Relaxed crystal structures

Cu3AuS2 (R-3m), relaxed in HSE06:
{"group": "R-3m", "cell": {"a": 7.126, "c": 8.834}, "sites": [["Au", "3a", 0, 0, 0], ["Cu", "9e", 0.5, 0, 0], ["S", "6c", 0, 0, 0.2608]]}

Zn3TeS2 (I-4m2), relaxed in HSE06:
{"group": "I-4m2", "cell": {"a": 4.024, "c": 16.864}, "sites": [["Te", "2a", 0, 0, 0], ["Zn", "4f", 0, 0.5, 0.0979], ["Zn", "2d", 0, 0.5, 0.75], ["S", "4e", 0, 0, 0.3258]]}

Be3SeS2 (Cc), relaxed in HSE06:
{"group": "Cc", "cell": {"a": 6.062, "b": 10.501, "c": 6.061, "beta": 109.43}, "sites": [["Be", "4a", 0, 0.083, 0], ["Be", "4a", 0.0167, 0.2434, 0.5006], ["Be", "4a", 0.0208, 0.4098, 0.0138], ["Se", "4a", 0.3875, 0.0848, 0.1296], ["S", "4a", 0.3874, 0.2523, 0.6298], ["S", "4a", 0.3873, 0.417, 0.1297]]}

Be3SeS2 (Pmn21), relaxed in HSE06:
{"group": "Pmn2_1", "cell": {"a": 3.503, "b": 21.045, "c": 4.941}, "sites": [["Be", "2a", 0, 0.0437, 0.99], ["Be", "2a", 0, 0.8658, 0.9876], ["Be", "2a", 0, 0.2183, 0.0103], ["Be", "2a", 0, 0.7024, 0.0072], ["Be", "2a", 0, 0.3788, 0.0064], ["Be", "2a", 0, 0.5405, 0.0063], ["Se", "2a", 0, 0.9553, 0.7493], ["Se", "2a", 0, 0.1323, 0.7504], ["S", "2a", 0, 0.7829, 0.7518], ["S", "2a", 0, 0.298, 0.7535], ["S", "2a", 0, 0.6214, 0.7539], ["S", "2a", 0, 0.4596, 0.7538]]}

Be3SeS2 (Pmn21), relaxed in HSE06:
{"group": "Pmn2_1", "cell": {"a": 3.504, "b": 31.569, "c": 4.941}, "sites": [["Be", "2a", 0, 0.0296, 0.9907], ["Be", "2a", 0, 0.9119, 0.99], ["Be", "2a", 0, 0.1483, 0.9874], ["Be", "2a", 0, 0.7956, 0.0102], ["Be", "2a", 0, 0.2572, 0.0071], ["Be", "2a", 0, 0.6886, 0.0062], ["Be", "2a", 0, 0.3652, 0.0062], ["Be", "2a", 0, 0.5808, 0.0062], ["Be", "2a", 0, 0.473, 0.0061], ["Se", "2a", 0, 0.9707, 0.7489], ["Se", "2a", 0, 0.0886, 0.7492], ["Se", "2a", 0, 0.8529, 0.7502], ["S", "2a", 0, 0.2036, 0.7516], ["S", "2a", 0, 0.7424, 0.7533], ["S", "2a", 0, 0.3112, 0.7538], ["S", "2a", 0, 0.6347, 0.7536], ["S", "2a", 0, 0.4191, 0.7536], ["S", "2a", 0, 0.5269, 0.7536]]}

Be3SeS2 (Pmc21), relaxed in HSE06:
{"group": "Pmc2_1", "cell": {"a": 3.496, "b": 18.146, "c": 5.754}, "sites": [["Be", "2b", 0.5, 0.0573, 0.496], ["Be", "2a", 0, 0.1203, 0.993], ["Be", "2a", 0, 0.2322, 0.5095], ["Be", "2b", 0.5, 0.2835, 0.0062], ["Be", "2b", 0.5, 0.3925, 0.5058], ["Be", "2a", 0, 0.4457, 0.0059], ["Se", "2b", 0.5, 0.0585, 0.8738], ["Se", "2a", 0, 0.1177, 0.3739], ["S", "2a", 0, 0.2303, 0.8783], ["S", "2b", 0.5, 0.284, 0.3792], ["S", "2b", 0.5, 0.3924, 0.8792], ["S", "2a", 0, 0.4456, 0.3791]]}

Be3SeS2 (Cmc21), relaxed in HSE06:
{"group": "Cmc2_1", "cell": {"a": 3.496, "b": 54.444, "c": 5.755}, "sites": [["Be", "4a", 0, 0.018, 0.0057], ["Be", "4a", 0, 0.5359, 0.5057], ["Be", "4a", 0, 0.572, 0.0057], ["Be", "4a", 0, 0.0898, 0.5057], ["Be", "4a", 0, 0.1261, 0.006], ["Be", "4a", 0, 0.6432, 0.5094], ["Be", "4a", 0, 0.6806, 0.993], ["Be", "4a", 0, 0.2014, 0.4961], ["Be", "4a", 0, 0.2399, 0.9964], ["S", "4a", 0, 0.0182, 0.3789], ["S", "4a", 0, 0.5357, 0.8789], ["S", "4a", 0, 0.5721, 0.3789], ["S", "4a", 0, 0.0898, 0.879], ["S", "4a", 0, 0.1259, 0.3791], ["S", "4a", 0, 0.6439, 0.8782], ["Se", "4a", 0, 0.6813, 0.3739], ["Se", "4a", 0, 0.2012, 0.874], ["Se", "4a", 0, 0.2399, 0.374]]}
